Relaxed surfaces of ZrRu3C (Pm-3m)

Miller indices refer to the conventional cell with roughly a = 4.0 Å. A slab's termination, or an adsorbate's site, needn't be the most stable one. Unless it was free, the lattice is the bulk crystal's, which may come from another functional.

A (100) slab (2 C, 6 Ru and 2 Zr atoms), relaxed in RPBE with the first 5 atoms held:
10
Lattice="4.1103 0 0 0 4.1103 0 0 0 21.1654" pbc="T T F"
Ru 2.055 0 9.555
Ru 0 2.055 9.555
C 2.055 2.055 9.555
Zr 0 0 11.61
Ru 2.055 2.055 11.61
Ru 2.055 2.055 7.593
Zr 0 0 7.658
Ru 2.055 0 13.506
Ru 0 2.055 13.506
C 2.055 2.055 13.737

A (100) slab (2 C, 6 Ru and 2 Zr atoms), relaxed in RPBE with the first 5 atoms held:
10
Lattice="4.1103 0 0 0 4.1103 0 0 0 21.1654" pbc="T T F"
Ru 2.055 2.055 6.343
Zr 0 0 6.408
Ru 2.055 0 8.305
Ru 0 2.055 8.305
C 2.055 2.055 8.305
Ru 2.055 2.055 10.382
Zr 0 0 10.48
Ru 2.055 0 12.306
Ru 0 2.055 12.306
C 2.055 2.055 12.526

A (100) slab (2 C, 6 Ru and 2 Zr atoms), relaxed in RPBE with the first 5 atoms held:
10
Lattice="4.1103 0 0 0 4.1103 0 0 0 21.1654" pbc="T T F"
C 2.055 2.055 6.178
Ru 2.055 0 6.409
Ru 0 2.055 6.409
Zr 0 0 8.305
Ru 2.055 2.055 8.305
Ru 2.055 0 10.44
Ru 0 2.055 10.44
C 2.055 2.055 10.379
Zr 0 0 12.316
Ru 2.055 2.055 12.359

A (100) slab with N added as an adsorbate (4 C, 1 N, 12 Ru and 4 Zr atoms), relaxed in RPBE with the first 10 atoms held:
21
Lattice="4.1103 4.1103 0 -4.1103 4.1103 0 0 0 21.1654" pbc="T T F"
C -2.055 2.055 6.178
C 2.055 2.055 6.178
Ru 0 2.055 6.409
Ru -2.055 4.11 6.409
Ru 2.055 4.11 6.409
Ru 0 6.165 6.409
Zr 0 0 8.305
Ru -2.055 2.055 8.305
Ru 2.055 2.055 8.305
Zr 0 4.11 8.305
C -2.055 2.067 10.372
Ru 2.055 4.11 10.359
C -2.055 6.154 10.372
Ru 0 2.055 10.451
Ru -2.055 4.11 10.466
Ru 0 6.165 10.451
Ru 2.055 2.236 12.34
Ru 2.055 5.985 12.34
Zr -4.055 4.11 12.469
Zr -0.055 4.11 12.469
N 2.055 4.11 13.232
